Relaxed structures from a DFT study of C2H2 adsorbed on bare Rh(111)

They can include metastable forms and reference structures, such as a clean host or a free molecule. Learned potentials proposed many of the starting structures, and made any amorphous part.

A slab (C2H2Rh64), relaxed in rev-vdW-DF2 with the first 32 atoms held:
68
Lattice="10.7806 0 0 -5.3903 9.3363 0 0 0 27.1674" pbc="T T F"
Rh 0 1.556 5.031
Rh 2.696 1.556 5.031
Rh 5.39 1.556 5.031
Rh 8.086 1.556 5.031
Rh -1.347 3.89 5.031
Rh 1.347 3.89 5.031
Rh 4.043 3.89 5.031
Rh 6.737 3.89 5.031
Rh -2.696 6.224 5.031
Rh 0 6.224 5.031
Rh 2.696 6.224 5.031
Rh 5.39 6.224 5.031
Rh -4.043 8.559 5.031
Rh -1.347 8.559 5.031
Rh 1.347 8.559 5.031
Rh 4.043 8.559 5.031
Rh 1.347 0.778 7.232
Rh 4.043 0.778 7.232
Rh 6.737 0.778 7.232
Rh 9.433 0.778 7.232
Rh 0 3.112 7.232
Rh 2.696 3.112 7.232
Rh 5.39 3.112 7.232
Rh 8.086 3.112 7.232
Rh -1.347 5.447 7.232
Rh 1.347 5.447 7.232
Rh 4.043 5.447 7.232
Rh 6.738 5.447 7.232
Rh -2.696 7.78 7.232
Rh 0 7.78 7.232
Rh 2.696 7.78 7.232
Rh 5.39 7.78 7.232
Rh 0 0.002 9.403
Rh 5.389 0.001 9.396
Rh 8.087 0.009 9.398
Rh -1.35 2.344 9.404
Rh 1.342 2.337 9.395
Rh 4.045 2.336 9.395
Rh 6.741 2.348 9.409
Rh -0.009 4.666 9.404
Rh 2.694 4.667 9.403
Rh 5.394 4.673 9.393
Rh 8.081 4.671 9.401
Rh -1.358 6.994 9.409
Rh 1.341 6.997 9.398
Rh 4.05 6.998 9.396
Rh 6.735 6.997 9.393
Rh -2.695 9.334 9.395
Rh 5.375 1.545 11.566
Rh 8.088 1.517 11.557
Rh 0.005 1.554 11.567
Rh 2.69 1.56 11.56
Rh 1.352 3.887 11.567
Rh 4.049 3.887 11.564
Rh 0.035 6.242 11.557
Rh 2.701 6.224 11.562
Rh 5.38 6.23 11.56
Rh -4.036 8.555 11.564
Rh -1.345 8.578 11.566
Rh 1.351 8.557 11.557
Rh 4.046 8.554 11.562
Rh -1.335 3.884 11.672
Rh 6.704 3.869 11.66
Rh -2.694 6.264 11.66
C 7.96 3.938 13.223
C -2.123 5.143 13.223
H 7.861 3.25 14.072
H -1.576 5.572 14.071

A slab (C2H2Rh64), relaxed in vdW-DF2 with the first 32 atoms held:
68
Lattice="11.1738 0 0 -5.5869 9.6768 0 0 0 28.1583" pbc="T T F"
Rh 0 1.612 5.215
Rh 2.794 1.612 5.215
Rh 5.587 1.612 5.215
Rh 8.381 1.612 5.215
Rh -1.396 4.032 5.215
Rh 1.396 4.032 5.215
Rh 4.19 4.032 5.215
Rh 6.983 4.032 5.215
Rh -2.794 6.451 5.215
Rh 0 6.451 5.215
Rh 2.794 6.451 5.215
Rh 5.587 6.451 5.215
Rh -4.19 8.871 5.215
Rh -1.396 8.871 5.215
Rh 1.396 8.871 5.215
Rh 4.19 8.871 5.215
Rh 1.396 0.806 7.495
Rh 4.19 0.806 7.495
Rh 6.983 0.806 7.495
Rh 9.777 0.806 7.495
Rh 0 3.226 7.495
Rh 2.794 3.226 7.495
Rh 5.587 3.226 7.495
Rh 8.381 3.226 7.495
Rh -1.396 5.645 7.495
Rh 1.396 5.645 7.495
Rh 4.19 5.645 7.495
Rh 6.983 5.645 7.495
Rh -2.794 8.064 7.495
Rh 0 8.064 7.495
Rh 2.794 8.064 7.495
Rh 5.587 8.064 7.495
Rh 0.001 0.003 9.743
Rh 5.585 0 9.735
Rh 8.384 0.008 9.73
Rh -1.4 2.435 9.748
Rh 1.39 2.423 9.733
Rh 4.193 2.421 9.732
Rh 6.988 2.435 9.748
Rh -0.015 4.833 9.748
Rh 2.791 4.836 9.743
Rh 5.594 4.842 9.732
Rh 8.374 4.842 9.745
Rh -1.408 7.246 9.748
Rh 6.984 7.249 9.732
Rh 1.391 7.25 9.73
Rh 4.2 7.252 9.734
Rh -2.794 9.673 9.732
Rh 0 1.615 11.989
Rh 2.784 1.618 11.979
Rh 5.567 1.599 11.987
Rh 8.384 1.556 11.964
Rh 1.394 4.031 11.989
Rh 4.197 4.027 11.986
Rh 2.8 6.45 11.98
Rh 0.05 6.476 11.965
Rh 5.575 6.458 11.978
Rh -4.183 8.867 11.986
Rh -1.395 8.895 11.987
Rh 1.402 8.867 11.975
Rh 4.194 8.865 11.98
Rh -1.396 4.032 12.125
Rh 6.934 3.999 12.112
Rh -2.791 6.51 12.111
C 8.201 4.146 13.708
C -2.286 5.342 13.708
H 8.114 3.46 14.547
H -1.736 5.761 14.548

A slab (C2H2Rh64), relaxed in RPBE with the first 32 atoms held:
68
Lattice="10.8985 0 0 -5.4492 9.4384 0 0 0 27.4644" pbc="T T F"
Rh 0 1.573 5.086
Rh 2.725 1.573 5.086
Rh 5.449 1.573 5.086
Rh 8.174 1.573 5.086
Rh -1.362 3.933 5.086
Rh 1.362 3.933 5.086
Rh 4.087 3.933 5.086
Rh 6.811 3.933 5.086
Rh -2.725 6.292 5.086
Rh 0 6.292 5.086
Rh 2.725 6.292 5.086
Rh 5.449 6.292 5.086
Rh -4.087 8.652 5.086
Rh -1.362 8.652 5.086
Rh 1.362 8.652 5.086
Rh 4.087 8.652 5.086
Rh 1.362 0.786 7.311
Rh 4.087 0.786 7.311
Rh 6.811 0.786 7.311
Rh 9.536 0.786 7.311
Rh 0 3.146 7.311
Rh 2.725 3.146 7.311
Rh 5.449 3.146 7.311
Rh 8.174 3.146 7.311
Rh -1.362 5.506 7.311
Rh 1.362 5.506 7.311
Rh 4.087 5.506 7.311
Rh 6.811 5.506 7.311
Rh -2.725 7.865 7.311
Rh 0 7.865 7.311
Rh 2.725 7.865 7.311
Rh 5.449 7.865 7.311
Rh 0 0.003 9.503
Rh 5.447 0.002 9.495
Rh 8.175 0.01 9.496
Rh -1.366 2.371 9.505
Rh 1.355 2.364 9.494
Rh 4.088 2.362 9.494
Rh 6.814 2.374 9.508
Rh -0.012 4.716 9.505
Rh 2.722 4.718 9.502
Rh 5.453 4.724 9.492
Rh 8.168 4.722 9.501
Rh -1.373 7.07 9.508
Rh 1.354 7.073 9.496
Rh 4.094 7.075 9.495
Rh 6.809 7.073 9.492
Rh -2.726 9.436 9.494
Rh 8.176 1.53 11.676
Rh 0.003 1.573 11.689
Rh 2.717 1.577 11.681
Rh 5.431 1.562 11.687
Rh 1.364 3.93 11.689
Rh 4.093 3.929 11.686
Rh 0.038 6.312 11.676
Rh 2.729 6.293 11.682
Rh 5.437 6.3 11.681
Rh -4.081 8.648 11.686
Rh 4.089 8.648 11.682
Rh -1.362 8.674 11.687
Rh 1.365 8.65 11.678
Rh -1.361 3.932 11.816
Rh 6.777 3.911 11.797
Rh -2.723 6.333 11.797
C 8.036 3.992 13.367
C -2.164 5.203 13.367
H 7.936 3.309 14.219
H -1.622 5.631 14.218
